Relaxed structures: In0.6875Al0.0625Ga0.25Sb/In0.9375Ga0.0625Sb on In0.9375Al0.0625Sb(001)

Each layer is strained to the substrate's lattice, and an alloy is one quasirandom cell.

Bulk In0.6875Al0.0625Ga0.25Sb, strained in its (001) plane (1 Al, 4 Ga, 11 In and 16 Sb atoms), relaxed in r2SCAN+rVV10:
32
Lattice="9.1981 0 0 0 9.1981 0 0 0 12.5782" pbc="T T T"
Al 4.617 4.583 0.748
Ga 9.182 4.585 0.745
In 4.616 0.022 0.767
In 9.18 0.022 0.767
Sb 2.291 4.58 2.17
Sb 6.909 4.598 2.197
Sb 2.298 0.004 2.388
Sb 6.898 9.197 2.419
In 2.296 2.368 3.926
In 6.901 2.374 3.933
In 2.296 6.818 3.932
In 6.901 6.821 3.938
Sb 0.001 2.402 5.562
Sb 4.597 2.404 5.558
Sb 4.61 6.792 5.586
Sb 9.186 6.793 5.59
In 4.619 0.016 7.104
In 9.178 0.015 7.105
Ga 4.613 4.582 7.094
Ga 9.184 4.581 7.096
Sb 2.3 4.594 8.494
Sb 6.898 4.514 8.572
Sb 2.298 9.195 8.699
Sb 6.901 0.098 8.778
In 2.3 2.365 10.221
Ga 6.901 2.371 10.214
In 2.299 6.827 10.218
In 6.898 6.84 10.214
Sb 4.694 2.396 11.76
Sb 9.106 2.405 11.765
Sb 4.6 6.808 11.844
Sb 9.196 6.802 11.846

Bulk In0.9375Ga0.0625Sb, strained in its (001) plane (In0.9375Ga0.0625Sb), relaxed in r2SCAN+rVV10:
{"group": "P-4m2", "cell": {"a": 9.198, "c": 12.993}, "sites": [["Ga", "1c", 0.5, 0.5, 0.5], ["In", "1a", 0, 0, 0], ["In", "1b", 0.5, 0.5, 0], ["In", "1d", 0, 0, 0.5], ["In", "2g", 0, 0.5, 0.5002], ["In", "2g", 0, 0.5, 0.9995], ["In", "8l", 0.2519, 0.2523, 0.7479], ["Sb", "4j", 0, 0.2501, 0.375], ["Sb", "4j", 0, 0.2511, 0.8728], ["Sb", "4k", 0.2499, 0.5, 0.1249], ["Sb", "4k", 0.2603, 0.5, 0.6186]]}

A superlattice of the two layers (2 Al, 6 Ga, 40 In and 48 Sb atoms), relaxed in r2SCAN:
96
Lattice="9.1981 0 0 0 9.1981 0 0 0 38.3571" pbc="T T T"
Ga 0.008 4.6 0.711
Al 4.589 4.599 0.713
In 0.01 0.001 0.776
In 4.589 0.001 0.777
Sb 6.906 4.597 2.138
Sb 2.291 4.61 2.168
Sb 6.899 -0.001 2.386
Sb 2.299 9.185 2.416
In 2.297 2.38 3.9
In 6.901 2.381 3.891
In 6.901 6.814 3.895
In 2.297 6.814 3.953
Sb 4.603 2.407 5.523
Sb 9.195 2.405 5.527
Sb 4.626 6.793 5.566
Sb 9.171 6.794 5.57
In 4.625 0.021 7.075
In 9.174 0.02 7.076
Ga 4.62 4.58 7.061
Ga 9.178 4.579 7.064
Sb 2.301 4.594 8.449
Sb 6.898 4.514 8.536
Sb 2.299 9.196 8.665
Sb 6.901 0.102 8.752
In 2.301 2.371 10.18
Ga 6.9 2.381 10.175
In 2.3 6.82 10.178
In 6.898 6.836 10.175
Sb 4.696 2.41 11.715
Sb 9.104 2.415 11.716
Sb 4.601 6.798 11.804
Sb 9.196 6.792 11.803
In 4.622 0.027 13.271
In 9.174 0.026 13.27
Al 4.621 4.582 13.301
Ga 9.176 4.582 13.293
Sb 2.29 4.57 14.717
Sb 6.908 4.598 14.768
Sb 2.298 0.02 14.861
Sb 6.899 -0.001 14.917
In 2.296 6.853 16.407
In 2.296 2.338 16.454
In 6.902 2.342 16.472
In 6.902 6.854 16.476
Sb 0.006 2.318 18.093
Sb 4.593 2.321 18.086
Sb 0.02 6.876 18.082
Sb 4.579 6.874 18.076
In 0.011 4.598 19.74
In 4.588 4.597 19.738
In 0.01 9.196 19.697
In 4.588 9.196 19.691
Sb 2.301 0.013 21.349
Sb 6.898 4.598 21.349
Sb 6.897 9.197 21.318
Sb 2.3 4.585 21.381
In 2.3 2.29 23.028
In 6.898 2.29 22.969
In 2.3 6.907 22.973
In 6.898 6.906 22.962
Sb 4.626 2.296 24.639
Sb 9.171 2.296 24.638
Sb 4.603 6.9 24.594
Sb 9.194 6.901 24.593
In 4.625 4.619 26.248
In 9.172 4.619 26.247
In 4.625 9.176 26.25
In 9.172 9.176 26.249
Sb 2.3 4.598 27.84
Sb 2.299 9.196 27.833
Sb 6.899 4.694 27.931
Sb 6.899 9.101 27.925
In 2.3 2.293 29.459
In 6.898 2.293 29.458
In 2.3 6.902 29.461
Ga 6.899 6.902 29.46
Sb 4.696 6.909 30.994
Sb 9.101 6.908 30.993
Sb 4.6 2.286 31.083
Sb 9.197 2.287 31.082
In 4.622 4.622 32.648
In 9.175 4.622 32.649
In 4.622 9.172 32.696
In 9.175 9.172 32.693
Sb 2.3 4.623 34.245
Sb 6.898 4.599 34.298
Sb 2.297 9.174 34.312
Sb 6.901 9.196 34.364
In 2.298 2.328 35.892
In 2.298 6.869 35.939
In 6.899 2.327 35.959
In 6.899 6.869 35.957
Sb 0.019 2.381 37.571
Sb 4.579 2.374 37.568
Sb 0.006 6.817 37.582
Sb 4.592 6.824 37.579
